Relaxed crystal structures

NdTaO4 (P21/c), relaxed in r2SCAN:
{"group": "P2_1/n", "cell": {"a": 7.517, "b": 7.218, "c": 7.125, "beta": 121.26}, "sites": [["Nd", "4e", 0.2925, 0.1485, 0.1322], ["Ta", "4e", 0.2818, 0.1889, 0.601], ["O", "4e", 0.2692, 0.9823, 0.4463], ["O", "4e", 0.4176, 0.3362, 0.4906], ["O", "4e", 0.5371, 0.1452, 0.8769], ["O", "4e", 0.129, 0.1887, 0.7488]]}

LuVO4 (P21/c), no spin, relaxed in r2SCAN:
{"group": "P2_1/n", "cell": {"a": 6.594, "b": 6.929, "c": 6.53, "beta": 105.31}, "sites": [["Lu", "4e", 0.2713, 0.145, 0.0862], ["V", "4e", 0.2959, 0.1607, 0.6167], ["O", "4e", 0.2546, 0.9946, 0.4111], ["O", "4e", 0.397, 0.3599, 0.5303], ["O", "4e", 0.4809, 0.0992, 0.8403], ["O", "4e", 0.0987, 0.2185, 0.732]]}

NdTaO4 (P21/c), relaxed in r2SCAN:
{"group": "P2_1/a", "cell": {"a": 13.299, "b": 5.14, "c": 5.315, "beta": 109.71}, "sites": [["Nd", "4e", 0.1524, 0.2122, 0.1509], ["Ta", "4e", 0.0788, 0.7469, 0.5866], ["O", "4e", 0.0279, 0.0414, 0.7512], ["O", "4e", 0.0496, 0.4522, 0.3404], ["O", "4e", 0.1769, 0.5997, 0.9003], ["O", "4e", 0.1916, 0.9036, 0.5034]]}

NdTaO4 (P21/c), relaxed in r2SCAN:
{"group": "P2_1/c", "cell": {"a": 5.882, "b": 5.121, "c": 5.794, "beta": 107.38}, "sites": [["Nd", "2d", 0.5, 0, 0.5], ["Ta", "2a", 0, 0, 0], ["O", "4e", 0.1089, 0.2222, 0.3024], ["O", "4e", 0.3213, 0.8623, 0.1041]]}

NdTaO4 (Pbca), relaxed in r2SCAN:
{"group": "Pbca", "cell": {"a": 10.85, "b": 12.363, "c": 5.292}, "sites": [["Nd", "8c", 0.8719, 0.4051, 0.8422], ["Ta", "8c", 0.1436, 0.3248, 0.1103], ["O", "8c", 0.2473, 0.4411, 1.0081], ["O", "8c", 0.0221, 0.4255, 0.2065], ["O", "8c", 0.2549, 0.2845, 0.3999], ["O", "8c", 0.05, 0.2986, 0.7945]]}

NdTaO4 (P2), relaxed in r2SCAN:
{"group": "P2", "cell": {"a": 5.31, "b": 8.889, "c": 5.289, "beta": 91.83}, "sites": [["Nd", "1c", 0.5, 0.94, 0], ["Nd", "1d", 0.5, 0.2893, 0.5], ["Nd", "1b", 0, 0.6341, 0.5], ["Ta", "1b", 0, 0.011, 0.5], ["Ta", "1a", 0, 0.2646, 0], ["Ta", "1c", 0.5, 0.5658, 0], ["O", "2e", 0.1877, 0.8654, 0.6758], ["O", "2e", 0.2484, 0.0885, 0.2712], ["O", "2e", 0.2153, 0.1657, 0.7708], ["O", "2e", 0.2116, 0.3959, 0.1858], ["O", "2e", 0.6973, 0.4915, 0.2837], ["O", "2e", 0.6976, 0.7076, 0.8396]]}

NdTaO4 (I-4), relaxed in r2SCAN:
{"group": "I-4", "cell": {"a": 5.306, "c": 24.048}, "sites": [["Nd", "2a", 0, 0, 0], ["Nd", "2c", 0, 0.5, 0.25], ["Nd", "4e", 0, 0, 0.3683], ["Ta", "2b", 0, 0, 0.5], ["Ta", "2d", 0, 0.5, 0.75], ["Ta", "4e", 0, 0, 0.1406], ["O", "8g", 0.1739, 0.2004, 0.9089], ["O", "8g", 0.1893, 0.79, 0.4551], ["O", "8g", 0.1924, 0.7238, 0.7065], ["O", "8g", 0.1946, 0.2552, 0.1767]]}

NdTaO4 (I222), relaxed in r2SCAN:
{"group": "I222", "cell": {"a": 5.268, "b": 5.308, "c": 30.524}, "sites": [["Nd", "2a", 0, 0, 0], ["Nd", "4i", 0, 0, 0.3965], ["Nd", "4j", 0, 0.5, 0.205], ["Ta", "2c", 0, 0, 0.5], ["Ta", "4i", 0, 0, 0.1119], ["Ta", "4j", 0, 0.5, 0.3145], ["O", "8k", 0.7006, 0.7005, 0.0353], ["O", "8k", 0.8149, 0.1876, 0.0722], ["O", "8k", 0.233, 0.2249, 0.1405], ["O", "8k", 0.2714, 0.7513, 0.1615], ["O", "8k", 0.3157, 0.1769, 0.2277]]}

NdTaO4 (I222), relaxed in PBEsol:
{"group": "I222", "cell": {"a": 5.248, "b": 5.28, "c": 30.28}, "sites": [["Nd", "2a", 0, 0, 0], ["Nd", "4i", 0, 0, 0.3965], ["Nd", "4j", 0, 0.5, 0.2047], ["Ta", "2c", 0, 0, 0.5], ["Ta", "4i", 0, 0, 0.1118], ["Ta", "4j", 0, 0.5, 0.3143], ["O", "8k", 0.7014, 0.701, 0.0357], ["O", "8k", 0.8134, 0.1875, 0.0717], ["O", "8k", 0.2313, 0.2274, 0.141], ["O", "8k", 0.2716, 0.7513, 0.1611], ["O", "8k", 0.3155, 0.1783, 0.2282]]}

NdTaO4 (P2/c), relaxed in PBEsol:
{"group": "P2/c", "cell": {"a": 5.233, "b": 5.571, "c": 5.414, "beta": 97.04}, "sites": [["Nd", "2e", 0, 0.2359, 0.25], ["Ta", "2f", 0.5, 0.6867, 0.25], ["O", "4g", 0.2556, 0.0913, 0.6114], ["O", "4g", 0.2742, 0.44, 0.9903]]}
